Relaxed point defects in Ag2Zn2W2O9 (P-3c1)

Each is one defect in a periodic cell, named by the atoms that it adds and removes. Nearby atoms may have rearranged, and its site needn't be the most stable one. Unless it was free, the lattice is the bulk crystal's, which may come from another functional.

One O vacancy (Ag16O71W16Zn16, charge +2), loosely relaxed in r2SCAN:
119
Lattice="10.4858 0 0 5.2429 9.081 0 0 0 15.5842" pbc="T T T"
Ag 10.511 2.981 0.16
Ag 5.225 3.079 0.3
Ag 7.874 7.557 0.317
Ag 13.105 7.583 0.373
O 8.486 3.144 1.297
O 11.502 4.749 1.447
O 5.809 7.653 1.516
O 6.138 1.341 1.644
O 0.875 1.386 1.602
O 3.264 3.056 1.631
O 6.229 4.808 1.566
O 3.612 5.861 1.624
O 8.849 5.892 1.626
O 3.554 0.207 1.701
O 11.085 7.607 1.664
O 8.781 0.276 1.759
W 7.863 4.513 2.263
W 13.049 4.57 2.326
W 5.2 0.032 2.418
W 10.472 0.032 2.374
Zn 2.619 1.537 3.147
Zn 5.213 6.057 3.114
Zn 10.429 6.114 3.113
Zn 7.841 1.433 3.256
O 7.159 3.23 3.745
O 9.307 4.549 3.809
O 12.313 5.815 3.822
O 1.438 0.029 3.854
O 12.349 3.272 3.85
O 4.065 4.53 3.904
O 7.092 5.809 3.853
O 14.968 7.811 3.897
O 11.913 9.045 3.939
O 4.486 1.294 3.97
O 9.744 1.297 3.98
O 9.667 7.832 3.974
Zn 5.267 3.034 4.617
Zn 10.471 3.065 4.63
Zn 7.781 7.549 4.623
Zn 13.083 7.533 4.637
W 7.864 4.557 5.345
W 10.462 0.009 5.45
W 2.632 4.521 5.396
W 10.426 9.058 5.499
O 6.215 4.291 6.04
O 8.825 3.211 6.062
O 11.44 4.341 6.061
O 13.7 6.062 6.13
O 6.248 7.737 6.093
O 5.871 1.49 6.197
O 8.483 6.002 6.195
O 11.449 7.765 6.214
O 11.167 1.442 6.258
O 3.548 3.255 6.254
O 8.857 8.875 6.349
O 14.127 8.862 6.266
Ag 7.819 1.546 7.446
Ag 5.246 6.05 7.4
Ag 10.481 6.048 7.47
Ag 2.615 1.491 7.577
Ag 10.558 3.102 7.909
Ag 5.275 3.032 7.989
Ag 13.106 7.579 8.031
Ag 7.788 7.574 8.068
O 9.54 1.333 9.185
O 9.526 4.679 9.304
O 4.3 4.753 9.327
O 4.308 1.273 9.396
O 7.222 3.034 9.365
O 2.019 3.059 9.38
O 12.177 5.869 9.378
O 9.878 7.539 9.437
O 6.919 0.181 9.533
O 6.956 5.872 9.454
O 4.705 7.598 9.465
O 1.611 0.27 9.752
W 7.944 4.502 10.11
W 2.684 4.56 10.107
W 10.346 0.112 10.153
W 10.491 9.048 10.191
Zn 5.3 5.959 10.758
Zn 10.592 6.079 10.842
Zn 2.721 1.531 10.856
Zn 7.739 1.524 10.893
O 8.619 3.154 11.611
O 11.692 4.574 11.641
O 3.374 3.252 11.653
O 6.46 4.508 11.69
O 8.753 5.668 11.668
O 3.434 5.814 11.651
O 14.295 9.046 11.658
O 9.022 9.057 11.7
O 5.929 1.289 11.752
O 11.253 7.817 11.764
O 11.079 1.272 11.954
O 6.188 7.588 11.975
Zn 10.522 3.155 12.355
Zn 8.192 7.371 12.427
Zn 5.222 3.059 12.495
Zn 13.096 7.552 12.523
W 5.453 8.813 13.098
W 7.861 4.421 13.208
W 2.65 4.564 13.195
W 5.248 0.061 13.281
O 12.155 3.253 13.93
O 9.512 4.073 13.893
O 4.283 4.39 13.939
O 12.485 6.073 13.931
O 4.526 1.525 14.004
O 6.862 3.152 13.968
O 7.359 5.947 13.999
O 9.476 7.793 13.973
O 14.624 7.991 13.993
O 12.075 8.981 14.099
O 1.397 0.01 14.353
Ag 5.256 6.094 15.309
Ag 10.492 6.101 15.315
Ag 7.829 1.459 15.435
Ag 2.653 1.63 15.437

One O vacancy (Ag16O71W16Zn16, charge +1, atomic moments summing to 0.8 μB), loosely relaxed in r2SCAN:
119
Lattice="10.4858 0 0 5.2429 9.081 0 0 0 15.5842" pbc="T T T"
Ag 10.504 2.88 0.106
Ag 5.278 3.055 0.265
Ag 7.877 7.569 0.289
Ag 13.056 7.563 0.374
O 8.506 3.111 1.318
O 11.513 4.703 1.433
O 6.164 1.302 1.579
O 3.294 3.043 1.647
O 6.244 4.783 1.556
O 3.611 5.846 1.637
O 8.853 5.874 1.607
O 5.832 7.629 1.552
O 3.571 0.188 1.697
O 8.802 0.264 1.744
O 0.902 1.369 1.659
O 11.08 7.572 1.67
W 7.877 4.497 2.254
W 13.048 4.549 2.328
W 5.225 0.026 2.398
W 10.477 0.01 2.396
Zn 2.62 1.517 3.123
Zn 5.213 6.036 3.103
Zn 10.433 6.109 3.116
Zn 7.859 1.433 3.223
O 7.165 3.22 3.746
O 9.318 4.541 3.807
O 7.1 5.798 3.845
O 12.318 5.798 3.827
O 1.448 0.011 3.886
O 4.502 1.283 3.942
O 12.354 3.256 3.858
O 4.075 4.515 3.913
O 14.969 7.798 3.911
O 11.929 9.04 3.911
O 9.748 1.282 3.992
O 9.677 7.821 3.974
Zn 5.278 3.024 4.62
Zn 10.474 3.053 4.645
Zn 7.793 7.538 4.625
Zn 13.081 7.521 4.669
W 7.866 4.551 5.346
W 2.635 4.505 5.404
W 10.442 9.058 5.483
W 15.712 9.077 5.468
O 6.222 4.299 6.046
O 8.822 3.203 6.064
O 11.45 4.326 6.082
O 13.708 6.043 6.138
O 6.249 7.726 6.117
O 5.897 1.493 6.166
O 8.497 5.997 6.184
O 11.469 7.766 6.197
O 11.158 1.439 6.271
O 3.556 3.234 6.25
O 8.88 8.889 6.338
O 14.128 8.852 6.277
Ag 7.849 1.538 7.499
Ag 5.244 6.052 7.457
Ag 10.497 6.05 7.483
Ag 2.614 1.495 7.598
Ag 5.274 3.032 7.989
Ag 10.516 3.06 7.953
Ag 7.819 7.583 8.076
Ag 13.143 7.582 8.069
O 9.566 1.327 9.321
O 7.225 3.036 9.35
O 9.511 4.698 9.311
O 4.285 4.752 9.339
O 4.313 1.306 9.386
O 2.002 3.057 9.385
O 6.927 5.862 9.419
O 12.168 5.869 9.376
O 9.885 7.566 9.429
O 6.918 0.203 9.512
O 4.673 7.592 9.526
O 1.651 0.226 9.606
W 7.917 4.511 10.101
W 2.67 4.555 10.112
W 5.248 0.004 10.177
W 10.445 0.082 10.223
Zn 5.284 6.028 10.814
Zn 2.632 1.524 10.923
Zn 7.811 1.486 10.941
Zn 10.556 6.085 10.854
O 8.605 3.2 11.623
O 11.667 4.576 11.639
O 8.697 5.734 11.648
O 3.769 0.001 11.679
O 9.03 0.009 11.719
O 5.944 1.292 11.741
O 3.37 3.27 11.655
O 6.431 4.535 11.672
O 3.404 5.826 11.663
O 11.194 1.285 11.841
O 6.097 7.795 11.847
O 11.236 7.825 11.753
Zn 10.526 3.088 12.357
Zn 8.038 7.449 12.367
Zn 5.226 3.062 12.471
Zn 13.095 7.571 12.484
W 7.864 4.475 13.189
W 13.113 4.572 13.192
W 5.222 0.043 13.262
W 5.351 8.899 13.255
O 12.127 3.25 13.912
O 9.514 4.164 13.886
O 4.255 4.389 13.946
O 7.303 6.005 13.943
O 12.447 6.067 13.934
O 9.409 7.814 13.95
O 4.545 1.539 13.975
O 6.885 3.19 13.961
O 14.595 7.902 14.078
O 12.039 8.936 14.097
O 1.367 0.122 14.443
Ag 8.015 1.41 15.294
Ag 5.253 6.086 15.303
Ag 10.46 6.07 15.29
Ag 2.706 1.68 15.438

One Ag vacancy (Ag15O72W16Zn16, charge -1), relaxed in r2SCAN:
119
Lattice="10.4858 0 0 5.2429 9.081 0 0 0 15.5842" pbc="T T T"
Ag 5.239 3.015 0.257
Ag 7.87 7.569 0.25
Ag 13.102 7.572 0.252
O 3.622 0.177 1.599
O 8.878 0.198 1.592
O 1.031 1.277 1.639
O 6.212 1.316 1.607
O 3.25 3.045 1.603
O 8.46 3.006 1.642
O 6.234 4.73 1.628
O 11.485 4.793 1.64
O 8.844 5.831 1.599
O 3.609 5.854 1.629
O 5.893 7.566 1.629
O 11.145 7.585 1.601
W 10.486 9.078 2.348
W 0.01 0.008 2.357
W 7.871 4.523 2.363
W 13.091 4.545 2.364
Zn 2.611 1.516 3.087
Zn 7.872 1.518 3.093
Zn 10.489 6.043 3.096
Zn 5.245 6.053 3.095
O 6.72 0.01 3.893
O 4.491 1.277 3.89
O 9.753 1.276 3.892
O 7.114 3.265 3.925
O 12.368 3.272 3.902
O 4.094 4.544 3.91
O 9.335 4.532 3.899
O 7.123 5.817 3.908
O 12.377 5.833 3.924
O 4.513 7.803 3.906
O 9.758 7.794 3.89
O 6.722 9.068 3.922
Zn 5.231 3.026 4.668
Zn 10.487 3.027 4.659
Zn 7.873 7.558 4.667
Zn 13.113 7.579 4.671
W 5.244 0.002 5.42
W 7.856 4.538 5.436
W 13.11 4.552 5.439
W 5.252 9.074 5.434
O 5.882 1.503 6.179
O 11.124 1.507 6.176
O 3.602 3.232 6.182
O 8.846 3.236 6.185
O 6.246 4.348 6.214
O 11.487 4.347 6.187
O 8.51 6.048 6.175
O 13.749 6.045 6.209
O 6.22 7.778 6.214
O 11.462 7.778 6.182
O 8.864 8.886 6.174
O 14.101 8.889 6.17
Ag 2.625 1.512 7.524
Ag 7.863 1.504 7.524
Ag 5.241 6.053 7.534
Ag 10.48 6.059 7.526
Ag 10.487 3.028 8.038
Ag 5.233 3.018 8.057
Ag 7.878 7.567 8.054
Ag 13.099 7.583 8.055
O 1.629 0.2 9.385
O 6.865 0.194 9.42
O 4.266 1.308 9.416
O 9.508 1.308 9.378
O 1.978 3.039 9.378
O 7.223 3.03 9.382
O 4.239 4.744 9.392
O 9.488 4.734 9.383
O 6.884 5.839 9.386
O 12.12 5.852 9.386
O 4.609 7.581 9.382
O 9.842 7.582 9.413
W 0.004 0.006 10.136
W 7.868 4.531 10.137
W 13.097 4.54 10.137
W 5.241 -0.001 10.173
Zn 2.616 1.517 10.918
Zn 7.869 1.513 10.917
Zn 10.483 6.047 10.918
Zn 5.242 6.051 10.903
O 3.77 0.005 11.703
O 5.984 1.273 11.704
O 11.219 1.274 11.67
O 3.374 3.26 11.658
O 8.604 3.262 11.669
O 6.39 4.536 11.665
O 11.64 4.537 11.67
O 8.593 5.827 11.659
O 13.844 5.819 11.669
O 5.984 7.795 11.663
O 11.219 7.794 11.701
O 14.251 9.068 11.658
Zn 5.248 3.021 12.479
Zn 7.864 7.572 12.476
Zn 13.1 7.563 12.476
Zn 10.486 3.025 12.584
W 2.633 4.538 13.204
W 7.859 4.548 13.201
W 5.236 9.069 13.199
W 10.485 9.079 13.255
O 9.814 1.481 13.921
O 12.155 3.212 13.916
O 4.266 4.341 13.945
O 9.49 4.377 13.915
O 7.208 6.055 13.947
O 14.741 7.752 13.944
O 4.584 1.494 14.002
O 6.893 3.23 13.957
O 12.463 6.032 13.964
O 9.518 7.758 13.994
O 6.862 8.887 13.954
O 12.114 8.897 13.991
Ag 2.48 1.572 15.346
Ag 7.985 1.6 15.349
Ag 10.5 5.897 15.349
Ag 5.24 6.049 15.333

One Zn vacancy (Ag16O72W16Zn15, charge -2), loosely relaxed in r2SCAN:
119
Lattice="10.4858 0 0 5.2429 9.081 0 0 0 15.5842" pbc="T T T"
Ag 5.267 3.016 0.287
Ag 10.486 3.028 0.345
Ag 13.086 7.549 0.282
Ag 7.863 7.595 0.284
O 8.872 0.211 1.515
O 3.241 3.035 1.528
O 8.852 5.831 1.523
O 3.625 0.197 1.615
O 6.221 1.304 1.62
O 6.251 4.712 1.577
O 3.575 5.845 1.567
O 5.898 7.6 1.564
O 11.125 7.584 1.612
O 0.984 1.313 1.653
O 8.51 3.032 1.657
O 11.475 4.738 1.661
W 2.649 4.515 2.365
W 7.872 4.578 2.364
W 10.484 9.08 2.377
W 15.69 9.068 2.355
Zn 2.578 1.525 3.176
Zn 7.891 1.546 3.176
Zn 10.498 6.011 3.178
Zn 5.244 6.054 3.193
O 4.133 4.555 3.813
O 7.098 5.848 3.815
O 4.497 7.766 3.806
O 1.482 0.023 3.899
O 9.728 1.161 3.897
O 4.502 1.29 3.901
O 7.144 3.244 3.906
O 1.997 3.309 3.908
O 9.244 4.615 3.905
O 12.344 5.817 3.904
O 9.742 7.798 3.899
O 11.967 9.076 3.901
Zn 5.245 3.093 4.663
Zn 7.807 7.538 4.665
Zn 13.166 7.534 4.662
W 5.244 0.001 5.428
W 10.485 0.124 5.412
W 7.971 4.483 5.42
W 13.007 4.48 5.418
O 6.244 4.376 6.04
O 13.78 6.03 6.035
O 6.193 7.76 6.034
O 5.88 1.495 6.199
O 3.615 3.241 6.165
O 8.496 6.052 6.166
O 11.461 7.782 6.198
O 8.872 8.884 6.194
O 14.105 8.877 6.156
O 11.16 1.401 6.419
O 8.742 3.262 6.429
O 11.567 4.428 6.431
Ag 5.244 6.056 7.351
Ag 7.837 1.426 7.533
Ag 2.712 1.529 7.533
Ag 10.425 6.125 7.536
Ag 10.49 3.029 8.022
Ag 5.29 3.12 7.969
Ag 13.166 7.488 7.966
Ag 7.762 7.566 7.968
O 1.632 0.182 9.426
O 6.872 0.186 9.402
O 4.274 1.316 9.396
O 9.505 1.312 9.436
O 1.982 3.032 9.437
O 7.209 3.04 9.42
O 4.253 4.73 9.404
O 9.496 4.74 9.444
O 6.892 5.857 9.395
O 12.141 5.862 9.421
O 4.594 7.579 9.395
O 9.835 7.582 9.397
W 5.245 0.001 10.142
W 2.629 4.544 10.158
W 7.859 4.545 10.157
W 5.243 9.074 10.157
Zn 2.618 1.515 10.896
Zn 7.869 1.517 10.894
Zn 10.488 6.05 10.896
Zn 5.244 6.054 10.85
O 3.77 0.005 11.681
O 5.985 1.276 11.684
O 11.22 1.276 11.696
O 3.37 3.259 11.698
O 8.606 3.262 11.695
O 11.638 4.539 11.694
O 6.391 4.551 11.686
O 3.368 5.813 11.691
O 8.597 5.824 11.7
O 5.975 7.792 11.686
O 11.223 7.796 11.682
O 14.254 9.075 11.696
Zn 5.252 3.027 12.477
Zn 10.487 3.026 12.483
Zn 7.86 7.575 12.476
Zn 13.104 7.56 12.476
W 5.243 -0.001 13.219
W 2.627 4.534 13.227
W 7.868 4.547 13.226
W 15.722 9.08 13.226
O 4.598 1.5 13.968
O 9.843 1.501 13.98
O 6.882 3.226 13.953
O 12.125 3.23 13.972
O 4.249 4.344 13.977
O 9.489 4.342 13.976
O 7.217 6.042 13.979
O 12.461 6.044 13.962
O 9.506 7.768 13.961
O 14.748 7.766 13.971
O 6.872 8.884 13.955
O 12.111 8.885 13.963
Ag 2.583 1.5 15.357
Ag 7.866 1.553 15.356
Ag 10.512 6.029 15.358
Ag 5.241 6.051 15.37

One interstitial Ag atom (Ag17O72W16Zn16, charge +1), loosely relaxed in r2SCAN:
121
Lattice="10.4858 0 0 5.2429 9.081 0 0 0 15.5842" pbc="T T T"
Ag 10.558 1.633 0.086
Ag 10.319 4.294 0.093
Ag 7.906 7.5 0.17
Ag 5.272 3.07 0.269
Ag 13.406 7.651 0.318
O 3.611 0.099 1.544
O 8.444 3.05 1.488
O 5.858 7.656 1.469
O 6.174 1.261 1.604
O 3.25 3.026 1.627
O 8.77 5.841 1.601
O 6.17 4.753 1.699
O 3.55 5.829 1.679
O 8.816 0.226 1.822
O 11.432 4.696 1.814
O 11.161 7.527 1.77
O 0.975 1.334 1.951
W 2.629 4.491 2.444
W 7.846 4.5 2.352
W 10.431 9.073 2.391
W 5.226 8.958 2.496
Zn 7.847 1.445 3.243
Zn 5.226 5.923 3.226
Zn 10.493 6.042 3.181
Zn 2.569 1.487 3.255
O 4.446 1.224 3.876
O 7.113 3.196 3.874
O 9.299 4.506 3.859
O 7.104 5.769 3.938
O 4.524 7.694 3.897
O 9.702 7.76 3.94
O 12.331 3.219 3.974
O 4.061 4.451 3.952
O 12.38 5.785 4.009
O 6.677 9.007 4.004
O 11.919 9.031 3.951
O 9.726 1.215 4.082
Zn 5.235 2.945 4.735
Zn 10.439 3.001 4.662
Zn 13.09 7.524 4.748
Zn 7.838 7.494 4.755
W 7.85 4.486 5.426
W 13.07 4.484 5.51
W 5.234 9.039 5.544
W 10.459 8.991 5.458
O 5.846 1.452 6.147
O 8.855 3.161 6.121
O 3.589 3.16 6.2
O 11.449 4.247 6.246
O 6.234 4.265 6.179
O 8.51 5.959 6.209
O 6.191 7.649 6.189
O 14.061 8.744 6.193
O 8.822 8.834 6.193
O 13.717 5.959 6.299
O 11.426 7.722 6.264
O 11.101 1.351 6.441
Ag 7.847 1.465 7.459
Ag 5.239 5.998 7.531
Ag 10.486 5.991 7.53
Ag 2.662 1.483 7.553
Ag 5.256 3.011 8.021
Ag 7.854 7.506 8.031
Ag 10.494 3.01 8.087
Ag 13.112 7.521 8.108
O 1.63 0.131 9.33
O 4.299 1.299 9.303
O 9.499 1.265 9.325
O 7.234 3.027 9.282
O 9.5 4.724 9.35
O 9.863 7.562 9.311
O 6.898 0.193 9.382
O 4.238 4.692 9.356
O 6.873 5.832 9.378
O 12.107 5.803 9.429
O 4.615 7.523 9.422
O 1.993 2.99 9.464
W 7.873 4.502 10.072
W 5.258 9.071 10.087
W 10.484 9.057 10.063
W 2.647 4.521 10.162
Zn 7.882 1.459 10.831
Zn 5.252 6.051 10.834
Zn 2.629 1.527 10.864
Zn 10.509 6.023 10.893
O 3.789 0.038 11.574
O 0.749 1.253 11.584
O 5.984 1.288 11.623
O 8.562 3.23 11.574
O 6.398 4.547 11.632
O 3.39 5.789 11.648
O 8.61 5.811 11.609
O 11.232 7.801 11.616
O 14.269 9.006 11.627
O 3.379 3.253 11.717
O 11.65 4.497 11.717
O 6.028 7.792 11.676
Zn 10.449 2.997 12.323
Zn 7.937 7.571 12.348
Zn 5.261 3.055 12.424
Zn 13.105 7.521 12.364
W 5.293 0.068 13.111
W 7.838 4.556 13.13
W 5.288 9.011 13.137
W 2.634 4.509 13.238
O 9.782 1.52 13.706
O 9.517 4.32 13.757
O 9.466 7.834 13.776
O 4.644 1.538 13.91
O 6.892 3.238 13.91
O 12.496 6.07 13.906
O 6.897 8.947 13.925
O 12.134 8.906 13.912
O 4.285 4.386 13.952
O 7.253 6.033 13.951
O 14.81 7.782 14.004
O 12.212 3.24 14.103
Ag 2.826 1.507 15.347
Ag 7.74 1.511 15.326
Ag 5.276 5.983 15.346
Ag 10.828 6.86 15.285

One interstitial Zn atom (Ag16O72W16Zn17, charge +2), loosely relaxed in r2SCAN:
121
Lattice="10.4858 0 0 5.2429 9.081 0 0 0 15.5842" pbc="T T T"
Ag 5.44 3.05 0.228
Ag 10.374 3.181 0.224
Ag 7.791 7.39 0.232
Ag 13.105 7.569 0.254
Zn 2.629 1.515 0.933
O 3.725 0.063 1.36
O 0.823 1.288 1.352
O 3.341 3.189 1.363
O 8.83 0.115 1.681
O 6.247 1.295 1.714
O 8.494 3.029 1.654
O 11.493 4.747 1.699
O 6.247 4.758 1.65
O 8.874 5.838 1.656
O 3.554 5.922 1.681
O 5.872 7.573 1.702
O 11.223 7.587 1.694
W 10.479 0.033 2.37
W 2.658 4.536 2.372
W 7.869 4.542 2.403
W 10.468 9.057 2.38
Zn 7.846 1.528 3.133
Zn 10.487 6.034 3.123
Zn 5.268 6.069 3.123
O 4.518 1.292 3.868
O 9.733 1.271 3.864
O 1.888 3.27 3.872
O 7.131 3.274 3.936
O 9.336 4.539 3.94
O 4.093 4.57 3.871
O 7.135 5.823 3.932
O 9.771 7.803 3.873
O 6.715 9.077 3.867
O 12.363 5.826 3.963
O 4.509 7.804 3.966
O 11.966 9.079 3.983
Zn 2.626 1.512 4.47
Zn 13.115 7.565 4.601
Zn 10.462 3.028 4.672
Zn 5.256 3.06 4.67
Zn 7.881 7.549 4.672
W 13.088 4.601 5.441
W 15.691 9.039 5.439
W 10.543 9.076 5.448
W 7.867 4.546 5.474
O 11.264 1.516 5.984
O 3.546 3.126 6
O 8.777 9.018 5.975
O 5.877 1.48 6.249
O 8.881 3.258 6.219
O 6.238 4.309 6.205
O 11.512 4.356 6.239
O 13.805 6.024 6.248
O 8.467 6.075 6.212
O 6.198 7.799 6.248
O 14.102 8.967 6.248
O 11.375 7.742 6.286
Ag 2.615 1.51 7.589
Ag 7.878 1.566 7.579
Ag 5.281 6.015 7.574
Ag 10.423 6.029 7.584
Ag 5.202 3.048 8.057
Ag 10.49 2.99 8.059
Ag 7.892 7.593 8.061
Ag 13.104 7.575 8.058
O 1.639 0.192 9.409
O 6.851 0.181 9.374
O 4.261 1.325 9.399
O 1.964 3.027 9.4
O 7.23 3.033 9.4
O 9.486 4.749 9.414
O 6.872 5.842 9.41
O 12.146 5.844 9.361
O 4.596 7.6 9.356
O 9.519 1.324 9.466
O 4.251 4.719 9.469
O 9.817 7.583 9.469
W 5.249 0.026 10.158
W 7.861 4.537 10.156
W 13.076 4.539 10.155
W 5.256 9.057 10.157
Zn 2.618 1.515 10.84
Zn 7.889 1.53 10.894
Zn 5.246 6.017 10.892
Zn 10.449 6.066 10.898
O 3.767 0.027 11.733
O 0.753 1.261 11.737
O 6.01 1.262 11.664
O 3.337 3.245 11.728
O 8.622 3.266 11.685
O 6.391 4.515 11.694
O 11.628 4.575 11.659
O 8.577 5.828 11.697
O 13.834 5.815 11.693
O 5.952 7.773 11.656
O 11.223 7.804 11.696
O 14.256 9.069 11.692
Zn 5.25 3.016 12.409
Zn 10.488 3.04 12.408
Zn 7.849 7.563 12.406
Zn 13.101 7.563 12.407
W 7.864 4.535 13.228
W 13.098 4.619 13.222
W 10.559 9.048 13.225
W 15.655 9.024 13.223
Ag 2.62 1.492 13.945
O 9.833 1.426 14.031
O 4.78 1.547 13.983
O 6.923 3.203 13.976
O 12.008 3.353 13.972
O 4.197 4.38 14.012
O 9.492 4.37 13.967
O 7.191 6.005 14
O 12.423 6.097 13.968
O 14.704 7.701 13.958
O 9.557 7.798 14.016
O 6.809 8.691 13.971
O 12.176 8.877 13.968
Ag 7.885 1.49 15.367
Ag 5.207 6.042 15.362
Ag 10.49 6.083 15.36

One interstitial Zn atom (Ag16O72W16Zn17, charge +1, atomic moments summing to 0.7 μB), loosely relaxed in r2SCAN:
121
Lattice="10.4858 0 0 5.2429 9.081 0 0 0 15.5842" pbc="T T T"
Ag 5.287 2.975 0.206
Ag 10.52 3.07 0.193
Ag 7.807 7.576 0.195
Ag 13.103 7.569 0.269
Zn 2.632 1.515 0.865
O 3.658 0.055 1.609
O 0.857 1.36 1.611
O 8.494 3.033 1.586
O 3.385 3.129 1.609
O 6.252 4.764 1.586
O 8.876 5.84 1.588
O 8.824 0.146 1.71
O 6.213 1.294 1.717
O 11.517 4.706 1.69
O 3.585 5.913 1.709
O 5.894 7.612 1.697
O 11.21 7.566 1.736
W 7.873 4.544 2.333
W 10.467 0.027 2.434
W 2.659 4.55 2.433
W 10.483 9.051 2.45
Zn 7.854 1.526 3.112
Zn 10.488 6.043 3.112
Zn 5.265 6.064 3.105
O 9.716 1.269 3.94
O 7.137 3.276 3.88
O 9.339 4.546 3.883
O 4.099 4.582 3.945
O 7.134 5.824 3.876
O 6.727 0.002 4.021
O 4.539 1.307 3.951
O 12.359 3.281 3.962
O 12.354 5.824 3.983
O 4.52 7.799 3.992
O 9.781 7.795 3.954
O 6.715 9.058 3.956
Zn 2.631 1.508 4.354
Zn 13.122 7.562 4.621
Zn 10.445 3.022 4.667
Zn 5.263 3.079 4.668
Zn 7.894 7.542 4.667
W 7.867 4.55 5.405
W 13.086 4.603 5.499
W 15.69 9.041 5.501
W 10.544 9.079 5.512
O 11.225 1.511 6.075
O 3.56 3.177 6.104
O 8.796 9.003 6.058
O 8.885 3.268 6.16
O 6.243 4.309 6.151
O 8.46 6.079 6.154
O 13.79 6.067 6.249
O 5.896 1.484 6.305
O 11.504 4.382 6.295
O 11.385 7.743 6.334
O 6.178 7.786 6.312
O 14.081 8.953 6.27
Ag 2.618 1.51 7.565
Ag 7.896 1.606 7.564
Ag 5.292 5.975 7.557
Ag 10.375 6.021 7.574
Ag 10.465 2.994 8.053
Ag 5.218 3.068 8.06
Ag 7.901 7.572 8.057
Ag 13.106 7.574 8.052
O 6.839 0.174 9.31
O 12.158 5.836 9.298
O 4.595 7.615 9.284
O 1.636 0.202 9.366
O 4.253 1.317 9.36
O 1.975 3.026 9.35
O 7.223 3.036 9.423
O 9.481 4.74 9.435
O 6.881 5.839 9.428
O 9.503 1.331 9.45
O 4.264 4.732 9.46
O 9.818 7.565 9.46
W 5.252 0.033 10.117
W 13.067 4.533 10.113
W 5.261 9.052 10.109
W 7.859 4.535 10.189
Zn 2.616 1.512 10.863
Zn 7.902 1.536 10.863
Zn 5.24 5.994 10.862
Zn 10.436 6.076 10.867
O 6.036 1.249 11.596
O 11.623 4.602 11.587
O 5.923 7.752 11.58
O 3.778 0.021 11.691
O 0.744 1.25 11.69
O 3.334 3.254 11.683
O 8.633 3.266 11.71
O 6.386 4.502 11.719
O 8.569 5.833 11.721
O 13.832 5.825 11.669
O 11.233 7.796 11.668
O 14.245 9.063 11.66
Zn 5.24 3.006 12.398
Zn 10.496 3.031 12.387
Zn 7.843 7.571 12.37
Zn 13.101 7.562 12.402
W 13.092 4.641 13.173
W 10.582 9.034 13.179
W 15.636 9.005 13.169
W 7.863 4.534 13.27
O 4.816 1.563 13.845
O 11.964 3.372 13.823
O 6.81 8.642 13.821
O 14.705 7.679 13.938
O 12.194 8.884 13.949
O 9.868 1.398 14.032
Ag 2.617 1.492 14.012
O 6.934 3.202 14.021
O 4.156 4.355 14.02
O 9.481 4.381 14.019
O 7.185 5.991 14.048
O 12.406 6.1 13.954
O 9.564 7.832 14.025
Ag 7.877 1.492 15.365
Ag 5.216 6.046 15.362
Ag 10.495 6.065 15.367

One interstitial W atom (Ag16O72W17Zn16, charge +6), loosely relaxed in r2SCAN:
121
Lattice="10.4858 0 0 5.2429 9.081 0 0 0 15.5842" pbc="T T T"
Ag 13.304 7.543 0.121
Ag 10.052 3.346 0.221
Ag 8.151 7.302 0.278
W 4.321 1.74 0.525
O 3.768 0.173 1.317
O 5.933 1.467 1.342
O 3.385 3.069 1.336
O 11.534 4.595 1.399
O 11.31 7.635 1.357
O 3.53 5.829 1.51
O 9.009 0.22 1.623
O 6.253 4.686 1.684
O 1.235 1.124 1.839
O 8.446 2.953 1.818
O 8.949 5.753 1.821
O 5.878 7.43 1.837
W 13.022 4.629 2.328
W 10.69 8.842 2.434
W 7.828 4.515 2.516
W 5.288 9.005 2.503
Zn 5.244 6.034 3.244
Zn 8.078 1.596 3.281
Zn 10.368 5.857 3.439
O 6.828 0.076 3.622
Zn 2.509 1.395 3.562
O 12.312 5.788 3.744
O 9.795 7.765 3.652
O 4.481 1.207 3.834
O 1.913 3.227 3.79
O 4.085 4.505 3.79
O 9.848 1.216 3.997
O 7.111 3.197 4.027
O 7.118 5.721 3.997
O 14.953 7.785 4.023
O 9.314 4.375 4.066
O 6.729 8.913 4.109
Zn 5.236 3.055 4.69
Zn 13.144 7.488 4.846
Zn 10.514 2.95 4.864
Zn 7.681 7.41 5.018
W 5.13 0.056 5.378
W 2.659 4.43 5.363
W 7.857 4.429 5.589
W 15.672 9.016 5.598
O 11.398 7.708 5.803
O 3.604 3.101 6.092
O 11.501 4.32 6.072
O 13.765 5.954 6.07
O 5.893 1.409 6.204
O 6.195 4.28 6.245
O 8.507 5.996 6.241
O 8.831 8.823 6.182
O 11.102 1.466 6.253
O 14.026 8.848 6.305
O 8.802 3.155 6.389
O 6.156 7.742 6.412
Ag 5.166 6.003 7.544
Ag 10.565 6.137 7.497
Ag 2.573 1.478 7.568
Ag 7.75 1.415 7.663
Ag 5.289 3.059 8.058
Ag 10.467 3.096 8.073
Ag 13.033 7.604 8.118
Ag 7.913 7.583 8.219
O 1.957 3.134 9.191
O 4.332 1.334 9.252
O 9.538 1.322 9.298
O 4.257 4.767 9.305
O 9.502 4.82 9.309
O 4.633 7.613 9.304
O 7.231 3.077 9.4
O 6.868 5.872 9.407
O 12.145 5.949 9.416
O 1.694 0.284 9.493
O 9.899 7.617 9.519
O 6.88 0.227 9.677
W 2.639 4.542 10.03
W 10.479 0.021 10.079
W 7.913 4.588 10.107
W 5.154 0.11 10.211
Zn 7.886 1.579 10.843
Zn 5.31 6.086 10.82
Zn 10.5 6.054 10.81
Zn 2.529 1.49 10.952
O 3.331 3.198 11.476
O 9.027 0.054 11.579
O 8.621 3.276 11.616
O 11.694 4.58 11.631
O 3.454 5.738 11.628
O 8.632 5.847 11.646
O 5.977 7.833 11.633
O 3.788 0.043 11.72
O 11.141 1.327 11.7
O 6.446 4.563 11.684
O 5.911 1.301 11.872
O 11.34 7.761 11.918
Zn 5.219 3.108 12.147
Zn 13.294 7.49 12.118
Zn 10.485 3.114 12.357
Zn 7.836 7.558 12.403
W 10.45 0.063 13.132
W 2.634 4.482 13.11
W 7.874 4.517 13.172
W 10.613 8.935 13.196
O 4.325 4.103 13.706
O 14.554 7.836 13.728
O 12.19 3.109 13.816
O 9.581 4.381 13.8
O 6.804 8.792 13.926
O 7.045 3.169 13.997
O 7.232 5.983 14.012
O 9.453 7.797 13.957
O 9.862 1.478 14.066
O 12.603 5.872 14.068
O 11.929 9.014 14.347
O 4.414 1.426 14.361
Ag 10.586 6.061 15.155
Ag 5.511 6.925 15.267
Ag 7.963 1.531 15.413
Ag 1.611 1.582 15.359
Ag 5.442 4.234 15.438
